Relaxed structures from a DFT study of CH3CH2C(C)O adsorbed on Mo(321)

They can include metastable forms and reference structures, such as a clean host or a free molecule. Learned potentials proposed many of the starting structures, and made any amorphous part.

A slab (C4H5Mo66O), relaxed in rev-vdW-DF2 with the first 30 atoms held:
76
Lattice="9.9571 0 0 -1.9914 11.1768 0 0 0 25" pbc="T T F"
Mo 0 0 6
Mo 7.966 1.863 6
Mo 5.974 3.726 6
Mo 3.983 5.588 6
Mo 1.991 7.451 6
Mo 0 9.314 6
Mo 2.987 0.532 6.841
Mo 0.996 2.395 6.841
Mo 8.961 4.258 6.841
Mo 6.97 6.121 6.841
Mo 4.978 7.983 6.841
Mo 2.987 9.846 6.841
Mo 5.974 1.065 7.683
Mo 3.983 2.927 7.683
Mo 1.991 4.79 7.683
Mo 0 6.653 7.683
Mo 7.966 8.516 7.683
Mo 5.974 10.379 7.683
Mo 8.961 1.597 8.525
Mo 6.97 3.46 8.525
Mo 4.978 5.322 8.525
Mo 2.987 7.185 8.525
Mo 0.996 9.048 8.525
Mo -0.996 10.911 8.525
Mo 3.983 0.266 9.366
Mo 1.991 2.129 9.366
Mo 0 3.992 9.366
Mo 7.966 5.854 9.366
Mo 5.974 7.717 9.366
Mo 3.983 9.58 9.366
Mo 6.973 0.794 10.181
Mo 4.995 2.658 10.216
Mo 3.007 4.524 10.216
Mo 1.015 6.378 10.22
Mo -0.974 8.241 10.215
Mo 6.979 10.108 10.222
Mo 0.037 1.299 11.071
Mo 7.999 3.166 11.075
Mo 6.011 5.034 11.069
Mo 4.023 6.891 11.072
Mo 2.032 8.758 11.073
Mo 0.042 10.632 11.071
Mo 4.998 0.003 11.879
Mo 3.041 1.868 11.885
Mo 1.03 3.686 11.914
Mo -0.964 5.567 11.913
Mo 7.003 7.429 11.914
Mo 4.998 9.314 11.906
Mo 7.942 0.52 12.741
Mo 5.996 2.372 12.778
Mo 4.001 4.263 12.78
Mo 2.006 6.1 12.765
Mo 0.034 7.966 12.78
Mo 8.045 9.802 12.757
Mo 0.915 1.045 13.544
Mo 8.906 2.989 13.509
Mo 6.936 4.807 13.493
Mo 4.935 6.655 13.485
Mo 3.01 8.541 13.471
Mo 1.019 10.414 13.473
Mo 3.958 1.565 14.229
Mo 1.942 3.411 14.218
Mo -0.021 5.293 14.226
Mo 7.927 7.168 14.24
Mo 6.056 9.107 14.273
Mo 3.891 10.963 14.341
C 9.183 0.027 14.421
C 6.707 10.72 15.675
O 5.325 10.588 15.786
H -0.469 10.829 16.264
H -0.998 9.143 16.425
C -1.069 10.143 16.886
C 7.438 10.602 16.983
H 9.387 0.422 17.466
H 6.858 9.924 17.63
H -0.612 10.098 17.885

A slab (C4H5Mo66O), relaxed in rev-vdW-DF2 with the first 30 atoms held:
76
Lattice="9.9571 0 0 -1.9914 11.1768 0 0 0 25" pbc="T T F"
Mo 0 0 6
Mo 7.966 1.863 6
Mo 5.974 3.726 6
Mo 3.983 5.588 6
Mo 1.991 7.451 6
Mo 0 9.314 6
Mo 2.987 0.532 6.841
Mo 0.996 2.395 6.841
Mo 8.961 4.258 6.841
Mo 6.97 6.121 6.841
Mo 4.978 7.983 6.841
Mo 2.987 9.846 6.841
Mo 5.974 1.065 7.683
Mo 3.983 2.927 7.683
Mo 1.991 4.79 7.683
Mo 0 6.653 7.683
Mo 7.966 8.516 7.683
Mo 5.974 10.379 7.683
Mo 8.961 1.597 8.525
Mo 6.97 3.46 8.525
Mo 4.978 5.322 8.525
Mo 2.987 7.185 8.525
Mo 0.996 9.048 8.525
Mo -0.996 10.911 8.525
Mo 3.983 0.266 9.366
Mo 1.991 2.129 9.366
Mo 0 3.992 9.366
Mo 7.966 5.854 9.366
Mo 5.974 7.717 9.366
Mo 3.983 9.58 9.366
Mo 6.992 0.79 10.217
Mo 4.988 2.656 10.22
Mo 2.988 4.52 10.178
Mo 1.012 6.383 10.217
Mo -0.975 8.25 10.216
Mo 6.99 10.104 10.22
Mo 0.041 1.307 11.075
Mo 8.008 3.18 11.072
Mo 6.012 5.025 11.068
Mo 4.017 6.891 11.075
Mo 2.029 8.759 11.069
Mo 0.04 10.617 11.073
Mo 3.008 1.863 11.907
Mo 1.016 3.728 11.879
Mo -0.939 5.592 11.885
Mo 7.004 7.411 11.915
Mo 5.01 9.292 11.913
Mo 3.02 11.155 11.915
Mo 3.957 4.247 12.73
Mo 8 0.516 12.783
Mo 6.056 2.354 12.762
Mo 2.014 6.099 12.778
Mo 0.018 7.987 12.782
Mo 7.981 9.825 12.766
Mo 1.017 1.092 13.475
Mo 8.984 2.962 13.479
Mo 6.897 4.771 13.542
Mo 4.926 6.71 13.511
Mo 2.953 8.53 13.492
Mo 0.953 10.381 13.484
Mo -0.023 5.285 14.23
Mo 7.919 7.138 14.22
Mo 5.953 9.017 14.225
Mo 3.941 10.896 14.238
Mo 4.067 1.66 14.274
Mo 1.905 3.506 14.342
C 5.19 3.785 14.404
C 4.725 3.285 15.657
O 3.348 3.139 15.793
H 6.559 2.939 16.654
C 5.519 3.186 16.924
H 5.895 5.327 17.098
H 5.12 2.366 17.543
C 5.475 4.51 17.704
H 4.442 4.775 17.97
H 6.061 4.432 18.631

A slab (C4H5Mo66O), relaxed in rev-vdW-DF2 with the first 30 atoms held:
76
Lattice="9.9571 0 0 -1.9914 11.1768 0 0 0 25" pbc="T T F"
Mo 0 0 6
Mo 7.966 1.863 6
Mo 5.974 3.726 6
Mo 3.983 5.588 6
Mo 1.991 7.451 6
Mo 0 9.314 6
Mo 2.987 0.532 6.841
Mo 0.996 2.395 6.841
Mo 8.961 4.258 6.841
Mo 6.97 6.121 6.841
Mo 4.978 7.983 6.841
Mo 2.987 9.846 6.841
Mo 5.974 1.065 7.683
Mo 3.983 2.927 7.683
Mo 1.991 4.79 7.683
Mo 0 6.653 7.683
Mo 7.966 8.516 7.683
Mo 5.974 10.379 7.683
Mo 8.961 1.597 8.525
Mo 6.97 3.46 8.525
Mo 4.978 5.322 8.525
Mo 2.987 7.185 8.525
Mo 0.996 9.048 8.525
Mo -0.996 10.911 8.525
Mo 3.983 0.266 9.366
Mo 1.991 2.129 9.366
Mo 0 3.992 9.366
Mo 7.966 5.854 9.366
Mo 5.974 7.717 9.366
Mo 3.983 9.58 9.366
Mo 6.98 0.801 10.241
Mo 4.985 2.655 10.184
Mo 3.004 4.522 10.221
Mo 1.014 6.389 10.21
Mo -0.977 8.244 10.215
Mo 6.993 10.107 10.215
Mo 0.031 1.317 11.078
Mo 8.003 3.163 11.072
Mo 6.005 5.021 11.074
Mo 4.019 6.898 11.063
Mo 2.031 8.76 11.068
Mo 0.045 10.624 11.069
Mo 3.001 1.869 11.871
Mo 1.05 3.73 11.881
Mo -0.963 5.55 11.915
Mo 7.008 7.432 11.907
Mo 5.022 9.276 11.889
Mo 3.016 11.17 11.929
Mo 8.005 0.456 12.812
Mo 5.955 2.406 12.803
Mo 3.984 4.25 12.759
Mo 1.999 6.117 12.781
Mo 0.023 7.967 12.758
Mo 8.004 9.833 12.78
Mo 1.016 1.093 13.47
Mo 8.917 2.917 13.542
Mo 6.933 4.882 13.509
Mo 4.929 6.688 13.492
Mo 2.959 8.527 13.495
Mo 1.002 10.415 13.475
Mo 1.973 3.427 14.223
Mo -0.035 5.288 14.225
Mo 7.958 7.176 14.225
Mo 5.933 8.998 14.243
Mo 3.926 1.642 14.325
Mo 4.036 10.846 14.268
C 7.334 1.82 14.397
C 6.223 2.189 15.224
O 5.404 1.127 15.716
H 6.604 4.29 15.663
C 6.235 3.363 16.175
H 5.201 3.596 16.479
H 8.168 2.933 17.07
C 7.129 3.108 17.39
H 6.784 2.22 17.939
H 7.112 3.969 18.073

A slab (C4H5Mo66O), relaxed in rev-vdW-DF2 with the first 30 atoms held:
76
Lattice="9.9571 0 0 -1.9914 11.1768 0 0 0 25" pbc="T T F"
Mo 0 0 6
Mo 7.966 1.863 6
Mo 5.974 3.726 6
Mo 3.983 5.588 6
Mo 1.991 7.451 6
Mo 0 9.314 6
Mo 2.987 0.532 6.841
Mo 0.996 2.395 6.841
Mo 8.961 4.258 6.841
Mo 6.97 6.121 6.841
Mo 4.978 7.983 6.841
Mo 2.987 9.846 6.841
Mo 5.974 1.065 7.683
Mo 3.983 2.927 7.683
Mo 1.991 4.79 7.683
Mo 0 6.653 7.683
Mo 7.966 8.516 7.683
Mo 5.974 10.379 7.683
Mo 8.961 1.597 8.525
Mo 6.97 3.46 8.525
Mo 4.978 5.322 8.525
Mo 2.987 7.185 8.525
Mo 0.996 9.048 8.525
Mo -0.996 10.911 8.525
Mo 3.983 0.266 9.366
Mo 1.991 2.129 9.366
Mo 0 3.992 9.366
Mo 7.966 5.854 9.366
Mo 5.974 7.717 9.366
Mo 3.983 9.58 9.366
Mo 6.99 0.799 10.216
Mo 4.998 2.652 10.22
Mo 3.009 4.516 10.217
Mo 1.005 6.382 10.22
Mo -0.995 8.245 10.177
Mo 6.986 10.109 10.217
Mo 0.038 1.308 11.069
Mo 8.005 3.166 11.073
Mo 6.015 5.033 11.075
Mo 4.025 6.905 11.073
Mo 2.029 8.751 11.068
Mo 0.034 10.617 11.074
Mo 3.019 1.841 11.914
Mo 1.029 3.703 11.913
Mo -0.976 5.588 11.906
Mo 6.99 7.454 11.879
Mo 5.035 9.318 11.885
Mo 3.021 11.136 11.915
Mo -0.025 7.973 12.732
Mo 7.984 0.536 12.782
Mo 5.991 2.374 12.766
Mo 4.018 4.241 12.784
Mo 2.072 6.08 12.763
Mo 7.988 9.825 12.777
Mo 0.962 1.079 13.492
Mo 8.919 2.932 13.484
Mo 6.991 4.818 13.474
Mo 5.001 6.687 13.48
Mo 2.914 8.496 13.543
Mo 0.943 10.435 13.511
Mo 3.963 1.565 14.226
Mo 1.953 3.442 14.236
Mo 5.951 9.011 14.229
Mo 3.935 10.863 14.22
Mo 0.078 5.384 14.269
Mo 7.88 7.233 14.342
C 1.206 7.511 14.407
C 0.744 7.006 15.66
O -0.632 6.857 15.794
H 2.609 6.842 16.623
C 1.548 6.873 16.919
H 1.357 4.728 17.236
H 1.411 7.807 17.499
C 1.181 5.669 17.785
H 0.122 5.692 18.076
H 1.791 5.648 18.698

A slab (C4H5Mo66O), relaxed in rev-vdW-DF2 with the first 30 atoms held:
76
Lattice="9.9571 0 0 -1.9914 11.1768 0 0 0 25" pbc="T T F"
Mo 0 0 6
Mo 7.966 1.863 6
Mo 5.974 3.726 6
Mo 3.983 5.588 6
Mo 1.991 7.451 6
Mo 0 9.314 6
Mo 2.987 0.532 6.841
Mo 0.996 2.395 6.841
Mo 8.961 4.258 6.841
Mo 6.97 6.121 6.841
Mo 4.978 7.983 6.841
Mo 2.987 9.846 6.841
Mo 5.974 1.065 7.683
Mo 3.983 2.927 7.683
Mo 1.991 4.79 7.683
Mo 0 6.653 7.683
Mo 7.966 8.516 7.683
Mo 5.974 10.379 7.683
Mo 8.961 1.597 8.525
Mo 6.97 3.46 8.525
Mo 4.978 5.322 8.525
Mo 2.987 7.185 8.525
Mo 0.996 9.048 8.525
Mo -0.996 10.911 8.525
Mo 3.983 0.266 9.366
Mo 1.991 2.129 9.366
Mo 0 3.992 9.366
Mo 7.966 5.854 9.366
Mo 5.974 7.717 9.366
Mo 3.983 9.58 9.366
Mo 6.989 0.792 10.215
Mo 5.002 2.655 10.215
Mo 2.997 4.527 10.242
Mo 1.002 6.381 10.184
Mo -0.978 8.248 10.221
Mo 6.988 10.114 10.21
Mo 0.039 1.309 11.067
Mo 8.01 3.173 11.069
Mo 6.005 5.043 11.079
Mo 4.02 6.888 11.072
Mo 2.022 8.746 11.075
Mo 0.036 10.624 11.063
Mo 3.03 1.825 11.889
Mo 1.024 3.719 11.929
Mo -0.982 5.595 11.871
Mo 7.024 7.456 11.882
Mo 5.011 9.276 11.915
Mo 3.025 11.157 11.907
Mo 7.988 0.516 12.758
Mo 6.012 2.382 12.78
Mo 4.022 4.182 12.812
Mo 1.972 6.132 12.803
Mo 0 7.975 12.759
Mo 7.973 9.843 12.781
Mo 0.968 1.076 13.494
Mo 8.968 2.964 13.475
Mo 6.99 4.819 13.47
Mo 4.933 6.642 13.542
Mo 2.95 8.607 13.508
Mo 0.946 10.414 13.492
Mo 3.941 1.547 14.243
Mo 7.947 7.153 14.223
Mo 5.939 9.014 14.225
Mo 3.976 10.902 14.225
Mo 2.045 3.395 14.267
Mo -0.058 5.368 14.326
C 3.35 5.546 14.397
C 2.239 5.914 15.224
O 1.422 4.851 15.715
H 2.638 8.009 15.671
C 2.249 7.088 16.177
H 1.214 7.333 16.467
H 4.168 6.651 17.093
C 3.126 6.82 17.402
H 2.772 5.926 17.934
H 3.097 7.672 18.096
